Relaxed structures from a DFT study of interstitial O in amorphous In-Ga-Zn oxide (In:Ga:Zn = 10:1:1)

They can include metastable forms and reference structures, such as a clean host or a free molecule. Learned potentials proposed many of the starting structures, and made any amorphous part.

A periodic cell (Ga6In60O106Zn6, charge -1, net moment 1 μB), relaxed in HSE06:
178
Lattice="13.3139 0 0 0 13.3139 0 0 0 13.3139" pbc="T T T"
O 1.863 7.708 0.047
O 2.49 4.807 0.079
Zn 10.904 5.63 0.115
In 13.043 7.818 0.056
In 6.321 3.301 0.249
In 6.332 6.657 0.295
O 8.736 10.657 0.296
O 1.86 2.369 0.573
O 12.802 5.665 0.649
In 6.88 9.611 0.612
In 10.376 9.572 0.775
In 13.124 11.403 0.859
O 6.183 11.569 0.929
O 10.044 0.242 1.028
In 3.075 9.559 0.967
In 8.175 12.589 0.989
O 4.68 2.278 1.061
O 5.049 8.517 1.052
O 4.903 5.499 1.263
In 2.999 6.436 1.331
O 9.759 3.196 1.552
In 0.455 1.296 1.658
Ga 8.581 4.686 1.732
O 1.231 10.21 1.677
O 10.037 5.88 1.816
In 3.02 3.441 1.982
O 11.488 11.112 2.121
O 12.691 8.074 2.226
O 6.906 0.422 2.349
O 7.036 3.564 2.272
O 7.476 6.217 2.333
O 0.58 12.708 2.334
O 2.889 8.123 2.597
O 3.576 10.867 2.635
In 5.15 12.221 2.584
O 9.914 9.067 2.746
O 2.166 5.212 2.795
In 11.878 6.119 2.917
O 6.971 9.152 2.875
O 12.142 1.763 2.997
In 5.654 2.035 3.012
In 10.705 12.92 2.974
Ga 10.471 2.851 3.199
Ga 1.745 11.297 3.153
O 4.191 0.56 3.287
O 1.682 2.107 3.341
O 12.106 3.988 3.251
In 5.914 5.191 3.297
In 8.777 7.429 3.318
In 4.944 8.596 3.302
O 8.856 11.873 3.313
O 4.4 3.676 3.536
In 11.8 9.604 3.586
In 1.131 8.12 3.665
O 9.681 1.269 3.969
O 4.774 6.702 4.103
In 7.783 0.129 4.319
Ga 2.751 0.902 4.342
O 9.474 4.018 4.262
O 10.437 6.733 4.313
O 0.563 10.107 4.259
In 7.943 10.282 4.355
O 6.285 11.807 4.368
O 13.116 6.747 4.508
In 0.088 2.962 4.569
In 3.134 5.453 4.634
O 2.033 12.505 4.613
O 6.607 1.817 4.918
O 11.58 12.807 4.878
Zn 7.782 3.385 5.143
O 4.575 9.574 5.113
O 6.817 5.011 5.182
O 8.406 8.402 5.272
O 2.228 7.318 5.373
O 1.255 4.414 5.527
In 0.189 12.765 5.497
O 11.416 9.489 5.621
O 3.419 1.692 5.821
O 11.672 2.979 5.928
Ga 10.257 4.173 5.94
In 10.398 0.976 6.013
O 0.476 1.421 5.984
In 10.532 7.631 6.127
In 5.338 11.22 6.16
O 8.679 13.123 6.193
O 3.936 4.577 6.319
In 0.65 6.259 6.376
In 3.409 8.649 6.529
In 5.286 1.765 6.621
O 9.105 2.8 6.609
Zn 2.558 3.268 6.555
O 7.292 10.484 6.622
In 5.719 5.391 6.913
O 10.216 5.67 6.926
In 12.951 9.663 6.979
O 5.787 13.068 7.17
O 12.522 7.494 7.34
In 7.54 8.477 7.275
O 0.168 11.717 7.301
O 1.633 9.367 7.382
O 4.491 7.195 7.461
O 6.314 3.334 7.595
In 12.834 2.352 7.709
O 4.184 10.456 7.763
O 11.291 0.777 7.898
O 7.312 6.413 7.937
In 7.819 12.303 7.86
O 9.54 8.244 7.951
O 1.527 2.998 8.108
O 1.669 6.145 8.211
In 8.181 2.807 8.429
In 2.165 11.111 8.369
O 2.81 13.015 8.416
O 4.407 1.733 8.654
O 12.475 4.162 8.718
In 9.335 6.107 8.75
Zn 12.694 12.798 8.679
Ga 3.369 6.676 8.918
O 12.045 9.655 9.02
Zn 10.081 9.822 9.009
O 8.371 0.861 9.22
O 4.849 5.403 9.246
O 6.708 8.725 9.231
O 9.31 11.602 9.165
In 4.819 13.018 9.15
In 2.291 1.513 9.347
In 12.43 7.588 9.424
O 0.159 1.136 9.475
O 9.495 4.072 9.496
O 6.553 11.716 9.459
Zn 10.25 0.156 9.617
In 1.218 4.557 9.557
In 5.041 3.354 9.703
O 3.684 8.379 9.813
In 5.133 9.944 9.761
In 6.247 6.835 9.937
O 7.063 3.159 10.235
O 10.795 6.67 10.193
O 1.202 11 10.202
O 2.937 3.523 10.339
In 11.418 3.733 10.434
O 11.812 12.4 10.394
O 4.076 11.586 10.517
O 2.415 6.244 10.629
O 8.155 6.254 10.646
O 9.569 9.553 10.907
In 12.637 10.524 10.928
In 8.081 10.985 10.946
In 7.367 1.147 11.066
O 10.893 1.676 11.096
O 0.131 8.258 11.119
O 5.352 0.65 11.161
O 0.03 4.085 11.23
O 2.193 0.839 11.316
In 2.256 8.301 11.325
In 8.428 4.269 11.434
In 12.871 0.776 11.467
In 9.364 7.671 11.637
In 3.715 5.047 11.742
In 2.322 12.021 11.724
O 5.309 6.447 11.787
O 6.279 10.191 11.782
O 4.944 3.322 11.969
O 7.712 12.713 12.14
O 10.393 4.221 12.227
O 2.819 10.048 12.343
In 5.421 12.071 12.251
O 0.349 12.47 12.531
In 3.681 1.537 12.605
O 8.105 2.332 12.617
O 12.211 9.946 12.937
O 10.872 7.662 13.096
In 10.296 2.061 13.204
In 0.539 3.995 13.174
O 7.878 7.944 13.152
O 3.721 12.801 13.213
O 12.558 2.007 13.31
O 7.659 4.928 13.3

A periodic cell (Ga6In60O106Zn6, charge -2), relaxed in r2SCAN:
178
Lattice="13.3139 0 0 0 13.3139 0 0 0 13.3139" pbc="T T T"
O 7.675 4.907 0.014
O 1.883 7.734 0.043
O 2.483 4.785 0.066
Zn 10.883 5.612 0.147
In 13.039 7.787 0.052
O 8.747 10.645 0.246
In 6.32 3.289 0.264
In 6.35 6.629 0.333
O 1.843 2.337 0.57
O 12.802 5.657 0.574
In 6.883 9.591 0.596
In 10.39 9.572 0.804
In 13.182 11.355 0.872
O 6.178 11.542 0.931
O 10.036 0.222 0.961
In 3.088 9.524 1.006
In 8.186 12.571 1.01
O 4.66 2.275 1.072
O 5.068 8.471 1.073
O 4.892 5.454 1.285
In 2.991 6.426 1.308
O 9.803 3.192 1.524
In 0.4 1.295 1.694
Ga 8.608 4.649 1.794
O 10.009 5.91 1.83
O 1.222 10.101 1.776
In 2.996 3.442 1.976
O 11.522 11.139 2.133
O 12.658 8.058 2.235
O 0.764 12.674 2.243
O 6.869 0.425 2.329
O 7.045 3.534 2.305
O 7.448 6.2 2.335
O 2.925 8.084 2.632
In 5.15 12.225 2.581
O 3.586 10.852 2.662
O 2.131 5.224 2.789
O 9.892 9.114 2.803
O 7.014 9.126 2.863
O 12.055 1.484 2.954
In 5.618 2.026 3.02
In 11.864 6.104 2.989
In 10.782 13.012 2.956
Ga 10.629 2.839 3.132
O 12.16 4.056 3.192
Ga 1.772 11.299 3.185
O 8.875 11.905 3.234
O 4.161 0.544 3.316
O 1.668 2.118 3.338
In 5.906 5.167 3.316
In 8.758 7.427 3.307
In 4.984 8.568 3.321
O 4.363 3.674 3.563
In 1.118 8.162 3.643
In 11.794 9.652 3.63
O 9.648 1.303 3.974
O 9.498 4.006 4.156
O 4.818 6.692 4.192
In 7.801 0.139 4.292
O 10.372 6.682 4.35
O 0.544 10.146 4.336
In 8.015 10.294 4.321
O 6.318 11.793 4.35
Ga 2.71 0.904 4.357
In 0.055 2.999 4.509
In 3.119 5.46 4.631
O 13.035 6.914 4.596
O 2.024 12.501 4.656
O 6.593 1.815 4.914
Zn 7.828 3.341 5.026
O 11.511 12.696 4.956
O 4.603 9.573 5.114
O 6.87 4.975 5.174
O 8.398 8.408 5.282
O 2.234 7.328 5.355
O 1.242 4.444 5.511
In 0.145 12.761 5.495
O 11.353 9.532 5.66
O 3.386 1.699 5.831
O 0.453 1.441 5.945
O 11.658 3.024 5.891
Ga 10.231 4.22 5.855
In 10.383 0.988 5.989
In 10.535 7.636 6.135
In 5.36 11.232 6.151
O 8.661 13.126 6.188
O 3.941 4.573 6.324
In 0.636 6.291 6.38
Zn 2.538 3.287 6.531
In 3.42 8.645 6.523
In 5.271 1.795 6.609
O 9.092 2.829 6.558
O 7.311 10.507 6.647
In 5.737 5.404 6.878
O 10.203 5.666 6.92
In 12.947 9.671 6.967
O 5.776 13.086 7.166
In 7.539 8.491 7.279
O 0.184 11.723 7.328
O 12.498 7.51 7.36
O 1.631 9.336 7.388
O 4.526 7.205 7.472
O 6.282 3.36 7.621
In 12.816 2.414 7.669
O 4.192 10.463 7.764
O 11.26 0.83 7.891
O 7.306 6.412 7.946
In 7.831 12.315 7.876
O 9.546 8.247 7.98
O 1.518 3.04 8.086
O 1.691 6.176 8.194
In 8.18 2.823 8.392
In 2.156 11.087 8.38
O 2.772 13.006 8.453
O 4.369 1.742 8.63
Zn 12.653 12.846 8.62
O 12.478 4.251 8.69
In 9.335 6.107 8.753
Ga 3.376 6.694 8.924
O 12.057 9.674 9.036
Zn 10.097 9.839 9.008
In 4.807 13.028 9.137
O 8.365 0.868 9.195
O 9.333 11.619 9.196
In 2.266 1.537 9.336
O 4.819 5.416 9.299
O 6.753 8.743 9.257
O 0.141 1.167 9.414
In 12.423 7.594 9.442
O 9.496 4.065 9.485
O 6.559 11.735 9.48
Zn 10.255 0.2 9.637
In 1.219 4.59 9.553
In 5.039 3.352 9.692
O 3.714 8.384 9.821
In 5.16 9.959 9.765
In 6.243 6.85 9.954
O 7.064 3.164 10.224
O 10.806 6.626 10.22
O 2.926 3.504 10.348
O 1.3 10.766 10.259
In 11.42 3.755 10.41
O 11.843 12.428 10.353
O 4.08 11.597 10.523
O 2.387 6.268 10.633
O 8.152 6.247 10.653
O 9.62 9.546 10.912
In 7.348 1.148 11.047
In 12.645 10.562 10.955
In 8.114 10.974 10.982
O 5.311 0.681 11.14
O 10.889 1.672 11.051
O 0.058 3.944 11.196
O 0.108 8.226 11.157
O 2.091 0.83 11.324
In 2.234 8.39 11.299
In 12.933 0.8 11.444
In 8.429 4.261 11.445
In 9.383 7.656 11.649
In 3.718 5.072 11.726
In 2.333 12 11.728
O 5.314 6.47 11.82
O 6.283 10.175 11.784
O 4.94 3.333 11.973
O 7.668 12.717 12.147
O 10.408 4.218 12.223
In 5.425 12.082 12.255
O 2.917 10.067 12.39
O 0.308 12.34 12.438
In 3.634 1.565 12.594
O 8.097 2.321 12.611
O 12.222 9.918 12.964
O 10.862 7.651 13.13
In 10.292 2.034 13.171
In 0.518 3.963 13.165
O 7.9 7.924 13.166
O 3.715 12.829 13.215
O 12.554 1.976 13.279

A periodic cell (Ga6In60O106Zn6, charge -2), relaxed in HSE06:
178
Lattice="13.3139 0 0 0 13.3139 0 0 0 13.3139" pbc="T T T"
O 7.669 4.909 0.006
O 2.512 4.791 0.075
Zn 10.912 5.611 0.149
O 1.883 7.71 0.052
In 13.042 7.792 0.065
In 6.326 3.286 0.258
In 6.347 6.631 0.312
O 8.738 10.636 0.296
O 12.829 5.66 0.522
O 1.82 2.365 0.591
In 6.874 9.6 0.599
In 10.393 9.579 0.799
In 13.163 11.378 0.854
O 6.178 11.554 0.936
O 10.008 0.229 0.981
In 3.075 9.537 0.988
In 8.179 12.563 1.016
O 4.662 2.28 1.064
O 5.053 8.509 1.071
O 4.905 5.5 1.285
In 2.998 6.429 1.328
O 9.798 3.193 1.539
In 0.38 1.318 1.701
O 1.218 10.139 1.712
Ga 8.611 4.662 1.776
O 10.034 5.893 1.832
In 2.994 3.437 1.986
O 11.524 11.151 2.136
O 12.682 8.028 2.247
O 0.75 12.696 2.203
O 6.871 0.418 2.345
O 7.039 3.543 2.285
O 7.475 6.202 2.344
O 2.902 8.103 2.621
O 3.572 10.873 2.636
In 5.146 12.226 2.588
O 2.157 5.221 2.798
O 9.932 9.086 2.777
O 12.034 1.494 2.942
O 6.998 9.135 2.867
In 5.627 2.028 3.018
In 11.84 6.109 3.033
In 10.77 13.017 2.966
Ga 1.753 11.31 3.144
Ga 10.622 2.847 3.151
O 12.155 4.068 3.23
O 4.164 0.553 3.303
O 1.657 2.126 3.349
In 5.915 5.174 3.304
In 8.751 7.453 3.319
In 4.966 8.576 3.308
O 8.87 11.899 3.271
O 4.382 3.676 3.533
In 11.81 9.649 3.613
In 1.117 8.144 3.661
O 9.645 1.297 3.993
O 4.804 6.695 4.14
O 9.511 3.998 4.201
In 7.8 0.143 4.301
Ga 2.714 0.91 4.348
O 0.556 10.133 4.269
In 7.973 10.306 4.328
O 10.353 6.71 4.362
O 6.3 11.799 4.361
In 0.056 3.014 4.53
In 3.133 5.463 4.634
O 13.036 6.906 4.622
O 1.991 12.52 4.619
O 6.591 1.813 4.914
O 11.52 12.719 4.954
Zn 7.824 3.351 5.059
O 4.591 9.573 5.107
O 6.837 4.971 5.175
O 8.383 8.439 5.271
O 2.239 7.32 5.358
O 1.243 4.45 5.525
In 0.143 12.783 5.497
O 11.406 9.504 5.648
O 3.405 1.701 5.82
O 0.458 1.45 5.948
O 11.662 3 5.913
Ga 10.245 4.196 5.896
In 10.38 0.979 5.999
In 10.568 7.631 6.145
In 5.356 11.219 6.158
O 8.651 13.138 6.199
O 3.946 4.573 6.311
In 0.655 6.296 6.394
Zn 2.542 3.284 6.537
In 3.421 8.643 6.518
In 5.276 1.775 6.615
O 9.092 2.828 6.591
O 7.295 10.501 6.65
In 5.735 5.387 6.894
O 10.232 5.666 6.932
In 12.945 9.674 6.999
O 5.769 13.073 7.168
In 7.552 8.488 7.273
O 0.179 11.727 7.31
O 12.527 7.516 7.398
O 1.637 9.367 7.351
O 4.502 7.191 7.459
O 6.291 3.338 7.617
In 12.827 2.38 7.682
O 4.186 10.454 7.756
O 11.276 0.811 7.888
O 7.319 6.413 7.932
In 7.818 12.309 7.866
O 9.55 8.252 7.956
O 1.525 3.005 8.097
O 1.7 6.138 8.202
In 2.163 11.107 8.348
In 8.178 2.822 8.415
O 2.8 13.011 8.444
O 4.391 1.734 8.649
Zn 12.666 12.825 8.644
O 12.475 4.184 8.713
In 9.342 6.108 8.751
Ga 3.381 6.677 8.922
Zn 10.088 9.837 9.022
O 12.051 9.69 9.055
In 4.817 13.023 9.147
O 8.356 0.872 9.21
O 6.709 8.722 9.228
O 9.31 11.617 9.179
In 2.28 1.522 9.349
O 4.848 5.407 9.267
O 0.156 1.144 9.448
O 9.495 4.073 9.492
In 1.221 4.56 9.547
In 12.411 7.627 9.47
O 6.551 11.719 9.46
Zn 10.243 0.187 9.621
In 5.047 3.349 9.696
O 3.697 8.373 9.822
In 5.138 9.945 9.757
In 6.255 6.835 9.943
O 7.066 3.165 10.235
O 10.785 6.678 10.208
O 1.268 10.894 10.201
O 2.943 3.515 10.335
In 11.419 3.717 10.426
O 11.815 12.42 10.362
O 4.093 11.588 10.521
O 2.41 6.244 10.633
O 8.156 6.25 10.65
O 9.544 9.541 10.9
In 8.079 10.986 10.949
In 12.677 10.585 10.964
O 5.341 0.661 11.148
In 7.36 1.148 11.061
O 10.876 1.669 11.067
O 0.058 3.967 11.196
O 0.137 8.249 11.153
O 2.15 0.834 11.328
In 2.256 8.321 11.326
In 12.891 0.777 11.45
In 8.434 4.266 11.443
In 3.726 5.051 11.733
In 9.365 7.665 11.655
In 2.34 12.003 11.709
O 5.32 6.445 11.8
O 6.277 10.185 11.782
O 4.945 3.318 11.974
O 7.683 12.707 12.142
O 10.402 4.219 12.218
In 5.432 12.078 12.253
O 2.851 10.048 12.366
O 0.308 12.337 12.416
In 3.661 1.544 12.606
O 8.096 2.327 12.613
O 12.21 9.929 12.955
In 0.555 3.981 13.144
O 10.857 7.664 13.118
In 10.29 2.034 13.193
O 7.868 7.931 13.154
O 3.724 12.81 13.197
O 12.544 1.95 13.268

A periodic cell (Ga6In60O105Zn6), relaxed in r2SCAN:
177
Lattice="13.3139 0 0 0 13.3139 0 0 0 13.3139" pbc="T T T"
O 12.528 2.188 0.003
O 2.429 4.87 0.129
Zn 10.834 5.662 0.137
O 1.833 7.75 0.107
In 13.027 7.832 0.1
O 8.703 10.703 0.145
In 6.308 3.309 0.266
In 6.305 6.68 0.292
O 1.925 2.389 0.465
In 6.833 9.601 0.613
O 12.726 5.667 0.749
In 10.313 9.613 0.71
O 6.198 11.582 0.913
O 10.082 0.235 0.991
O 4.946 8.428 0.996
In 2.998 9.578 1.001
In 8.197 12.627 0.98
O 4.674 2.278 1.079
In 13.039 11.467 1.076
O 4.887 5.417 1.224
In 0.547 1.155 1.336
In 3.043 6.484 1.393
O 9.672 3.193 1.545
Ga 8.518 4.691 1.692
In 3.002 3.471 1.949
O 10.01 5.844 1.895
O 1.376 10.636 1.89
O 11.417 10.838 2.211
O 7.018 3.576 2.302
O 7.417 6.232 2.299
O 12.76 8.023 2.296
O 6.929 0.444 2.361
O 12.87 13.146 2.466
O 2.772 8.175 2.639
O 9.542 9.099 2.634
In 5.239 12.194 2.611
O 2.134 5.23 2.826
O 6.805 9.236 2.828
O 3.814 10.651 2.779
In 11.938 5.856 2.891
In 5.631 2.025 3.022
In 10.817 12.839 2.971
O 12.108 3.63 3.089
O 1.615 2.023 3.213
Ga 10.352 2.958 3.215
O 8.88 11.919 3.249
O 4.184 0.502 3.253
In 5.869 5.193 3.291
In 8.765 7.312 3.343
In 4.85 8.658 3.338
O 4.35 3.659 3.562
In 11.463 9.186 3.554
Ga 2.087 10.887 3.576
In 1.078 7.877 3.79
O 9.888 1.311 3.926
O 4.674 6.701 4.03
O 10.678 7.14 4.166
In 7.981 10.249 4.231
In 7.831 0.147 4.318
Ga 2.72 0.879 4.26
O 9.49 4.184 4.306
O 6.346 11.803 4.404
In 0.138 2.968 4.532
O 13.148 6.355 4.507
O 1.943 12.498 4.476
In 3.136 5.367 4.69
O 0.992 9.828 4.665
O 6.654 1.856 4.898
O 11.507 12.723 5.002
Zn 7.751 3.471 5.221
O 6.816 5.11 5.17
O 8.404 8.366 5.242
O 4.487 9.582 5.205
O 2.194 7.186 5.503
In 0.147 12.745 5.495
O 1.339 4.294 5.568
O 11.473 9.514 5.593
O 3.429 1.603 5.76
O 0.502 1.409 5.93
O 11.734 2.999 5.928
In 10.434 0.948 6.046
Ga 10.303 4.151 5.99
In 10.561 7.669 6.176
In 5.371 11.2 6.201
O 8.674 13.168 6.204
O 3.983 4.465 6.36
In 0.614 6.08 6.458
In 5.303 1.766 6.592
O 9.142 2.785 6.578
Zn 2.608 3.134 6.585
In 3.323 8.642 6.607
O 7.331 10.485 6.652
O 10.193 5.706 6.872
In 13.108 9.651 6.855
In 5.713 5.395 6.95
O 5.815 13.073 7.178
O 12.537 7.474 7.262
In 7.53 8.485 7.274
O 0.243 11.706 7.322
O 6.387 3.334 7.516
O 4.47 7.19 7.496
In 12.857 2.325 7.716
O 1.645 9.269 7.698
O 4.201 10.476 7.833
O 11.329 0.747 7.937
O 7.314 6.42 7.944
In 7.844 12.301 7.892
O 9.539 8.258 7.969
O 1.541 2.991 8.124
O 1.614 6.177 8.303
In 8.203 2.787 8.411
O 2.81 13.024 8.396
In 2.189 11.104 8.535
O 4.4 1.762 8.608
O 12.493 4.184 8.679
In 9.341 6.123 8.744
Zn 12.751 12.73 8.754
Ga 3.365 6.684 8.971
O 12.075 9.63 8.963
Zn 10.118 9.839 8.987
In 4.814 13.014 9.137
O 8.408 0.853 9.219
O 4.845 5.388 9.243
O 9.346 11.603 9.212
O 6.765 8.743 9.266
In 2.292 1.494 9.366
In 12.518 7.558 9.363
O 0.159 1.128 9.487
O 9.501 4.083 9.467
O 6.568 11.749 9.517
In 1.226 4.544 9.598
Zn 10.289 0.172 9.656
In 5.017 3.351 9.722
In 5.174 9.963 9.793
In 6.24 6.852 9.942
O 3.726 8.374 9.884
O 7.054 3.164 10.201
O 10.853 6.648 10.169
O 1.063 11.206 10.311
O 2.916 3.491 10.406
In 11.414 3.815 10.424
O 4.012 11.583 10.534
O 11.832 12.409 10.514
O 8.171 6.268 10.637
O 2.428 6.242 10.68
In 12.532 10.414 10.92
In 7.346 1.16 11.04
O 9.742 9.582 10.951
In 8.155 10.98 11.043
O 5.303 0.686 11.131
O 10.909 1.714 11.085
O 0.116 8.27 11.131
O 2.139 0.842 11.338
O 13.302 4.232 11.251
In 8.406 4.275 11.418
In 2.256 8.29 11.369
In 12.88 0.8 11.493
In 9.397 7.673 11.61
In 3.709 5.044 11.813
O 5.313 6.433 11.783
O 6.279 10.189 11.791
In 2.278 12.072 11.837
O 4.953 3.33 11.975
O 7.667 12.757 12.146
O 10.366 4.267 12.238
In 5.422 12.095 12.239
O 2.684 10.086 12.392
In 3.687 1.562 12.585
O 8.092 2.351 12.603
O 12.291 10.013 13.01
O 0.464 12.862 13.014
O 10.875 7.682 13.137
O 7.889 7.961 13.131
In 10.271 2.075 13.19
In 0.483 4.035 13.203
O 7.64 4.95 13.287
O 3.733 12.823 13.256
